Relaxed structures: Pm-3m FeCo(110) on Pm-3m KZnF3(100)

3 cells of FeCo(110) on 2 of KZnF3(100), with [1-10] along [010]; the film is strained by +0.9% and −4.9% in the plane and +2.2% along its normal. The learned potential PET-MAD placed the film on the substrate, for up to three pairs of terminations. DFT then relaxed up to 6 Å on each side of the interface, with the rest of the substrate held and the rest of the film rigid, and the same atoms of each slab alone.

The interface (18 Co, 30 F, 18 Fe, 10 K and 10 Zn atoms), relaxed in r2SCAN+rVV10:
86
Lattice="4.0344 0 0 0 8.0688 0 0 0 44.8" pbc="T T F"
F 2.012 2.016 7.151
F 2.012 6.05 7.151
K 4.032 4.032 7.319
K 4.032 8.067 7.319
Zn 2.014 2.017 9.144
Zn 2.014 6.051 9.144
F 2.014 0 9.187
F 4.032 2.014 9.187
F 2.014 4.034 9.187
F 4.032 6.049 9.187
F 2.016 2.016 11.173
K 4.033 4.03 11.209
F 2.016 6.05 11.173
K 4.033 8.065 11.209
F 2.017 0 13.189
F 0 2.017 13.189
Zn 2.017 2.017 13.189
F 2.017 4.034 13.189
F 0 6.052 13.189
Zn 2.017 6.052 13.189
K 0 0 15.206
F 2.017 2.017 15.206
K 0 4.034 15.206
F 2.017 6.052 15.206
F 2.017 0 17.223
F 0 2.017 17.223
Zn 2.017 2.017 17.223
F 2.017 4.034 17.223
F 0 6.052 17.223
Zn 2.017 6.052 17.223
K 0 0 19.241
F 2.017 2.017 19.241
K 0 4.034 19.241
F 2.017 6.052 19.241
F 4.027 2.031 21.248
F 4.027 6.032 21.247
F 2.01 8.065 21.185
Zn 2.009 2.002 21.262
F 2.009 4.032 21.276
Zn 2.009 6.061 21.258
K 0.002 4.03 23.137
K 4.018 8.06 23.228
F 2 1.866 23.283
F 2 6.195 23.273
F 1.998 4.032 24.765
F 4.012 1.714 25.241
F 4.014 6.304 25.246
Zn 1.996 2.115 25.312
Zn 1.999 5.944 25.308
F 1.994 8.051 25.43
Fe 4.002 1.367 27.376
Fe 4.003 6.558 27.389
Co 1.985 7.996 27.514
Fe 3.998 3.955 27.59
Co 1.984 2.669 27.749
Co 1.984 5.243 27.733
Fe 1.981 1.24 29.55
Fe 1.981 6.669 29.544
Co 3.999 7.99 29.491
Co 3.999 2.599 29.598
Co 3.999 5.312 29.594
Fe 1.981 3.958 29.668
Fe 3.994 1.253 31.594
Co 1.977 2.596 31.629
Fe 3.994 3.956 31.619
Co 1.977 5.315 31.628
Fe 3.994 6.658 31.593
Co 1.977 7.989 31.607
Fe 1.975 1.266 33.636
Co 3.992 2.61 33.636
Fe 1.975 3.955 33.636
Co 3.992 5.3 33.636
Fe 1.975 6.645 33.636
Co 3.992 7.989 33.636
Fe 3.992 1.266 35.679
Co 1.975 2.61 35.679
Fe 3.992 3.955 35.679
Co 1.975 5.3 35.679
Fe 3.992 6.645 35.679
Co 1.975 7.989 35.679
Fe 1.975 1.266 37.723
Co 3.992 2.61 37.723
Fe 1.975 3.955 37.723
Co 3.992 5.3 37.723
Fe 1.975 6.645 37.723
Co 3.992 7.989 37.723

The strained slab of Pm-3m FeCo(110) alone (18 Co and 18 Fe atoms), relaxed in r2SCAN+rVV10:
36
Lattice="4.0344 0 0 0 8.0688 0 0 0 24" pbc="T T F"
Fe 0.025 1.298 6.923
Fe 0.025 3.988 6.923
Fe 0.025 6.677 6.923
Co 2.042 2.643 7.036
Co 2.042 5.333 7.036
Co 2.042 8.022 7.036
Fe 2.043 1.298 8.956
Co 0.026 2.643 8.973
Fe 2.043 3.988 8.956
Co 0.026 5.333 8.973
Fe 2.043 6.677 8.956
Co 0.026 8.022 8.973
Fe 0.022 1.298 10.997
Co 2.039 2.643 11.004
Fe 0.022 3.988 10.997
Co 2.039 5.333 11.004
Fe 0.022 6.677 10.997
Co 2.039 8.022 11.004
Fe 2.039 1.298 13.022
Co 0.022 2.643 13.022
Fe 2.039 3.988 13.022
Co 0.022 5.333 13.022
Fe 2.039 6.677 13.022
Co 0.022 8.022 13.022
Fe 0.022 1.298 15.066
Co 2.039 2.643 15.066
Fe 0.022 3.988 15.066
Co 2.039 5.333 15.066
Fe 0.022 6.677 15.066
Co 2.039 8.022 15.066
Fe 2.039 1.298 17.109
Co 0.022 2.643 17.109
Fe 2.039 3.988 17.109
Co 0.022 5.333 17.109
Fe 2.039 6.677 17.109
Co 0.022 8.022 17.109

The interface (18 Co, 30 F, 18 Fe, 10 K and 10 Zn atoms), relaxed in r2SCAN+rVV10:
86
Lattice="4.0344 0 0 0 8.0688 0 0 0 44.8" pbc="T T F"
Zn 2.01 2.018 7.027
F 4.028 2.02 6.962
F 2.008 4.033 6.959
Zn 2.01 6.052 7.027
F 4.028 6.055 6.962
F 2.008 8.067 6.959
K 4.029 -0.001 8.946
K 4.029 4.034 8.946
F 2.013 2.017 9.014
F 2.013 6.051 9.014
F 2.013 0.002 11.025
Zn 2.013 2.019 11.029
F 4.03 2.017 11.024
F 2.013 4.036 11.025
Zn 2.013 6.053 11.029
F 4.03 6.051 11.024
K 0 0 13.039
F 2.017 2.017 13.039
K 0 4.034 13.039
F 2.017 6.052 13.039
F 2.017 0 15.056
F 0 2.017 15.056
Zn 2.017 2.017 15.056
F 2.017 4.034 15.056
F 0 6.052 15.056
Zn 2.017 6.052 15.056
K 0 0 17.073
F 2.017 2.017 17.073
K 0 4.034 17.073
F 2.017 6.052 17.073
F 2.017 0 19.091
F 0 2.017 19.091
Zn 2.017 2.017 19.091
F 2.017 4.034 19.091
F 0 6.052 19.091
Zn 2.017 6.052 19.091
F 2.018 1.979 21.098
K 0.002 4.035 21.052
F 2.018 6.088 21.1
K 0.001 8.066 21.065
F 2.02 4.035 22.975
F 0.003 1.997 23.058
Zn 2.02 2.026 23.128
Zn 2.02 6.04 23.135
F 0.002 6.07 23.069
F 2.021 8.065 23.147
K 0.005 0.007 24.896
K 0.004 4.028 24.856
F 2.019 2.168 25.13
F 2.019 5.888 25.145
Fe 2.02 2.668 27.616
Fe 2.02 5.417 27.602
Fe 2.02 0.009 27.845
Co 0.003 1.341 27.929
Co 0.003 4.042 27.904
Co 0.003 6.744 27.928
Fe 0.007 0.007 29.829
Co 2.025 1.369 29.82
Fe 0.007 2.705 29.802
Co 2.024 4.043 29.763
Fe 0.007 5.38 29.801
Co 2.025 6.715 29.818
Fe 2.021 0.007 31.831
Fe 2.021 2.705 31.823
Co 0.004 4.042 31.845
Fe 2.021 5.379 31.823
Co 0.004 1.357 31.851
Co 0.004 6.727 31.851
Fe 0.009 0.007 33.858
Co 2.026 1.352 33.858
Fe 0.009 2.697 33.858
Co 2.026 4.042 33.858
Fe 0.009 5.387 33.858
Co 2.026 6.731 33.858
Fe 2.026 0.007 35.901
Co 0.009 1.352 35.901
Fe 2.026 2.697 35.901
Co 0.009 4.042 35.901
Fe 2.026 5.387 35.901
Co 0.009 6.731 35.901
Fe 0.009 0.007 37.945
Co 2.026 1.352 37.945
Fe 0.009 2.697 37.945
Co 2.026 4.042 37.945
Fe 0.009 5.387 37.945
Co 2.026 6.731 37.945
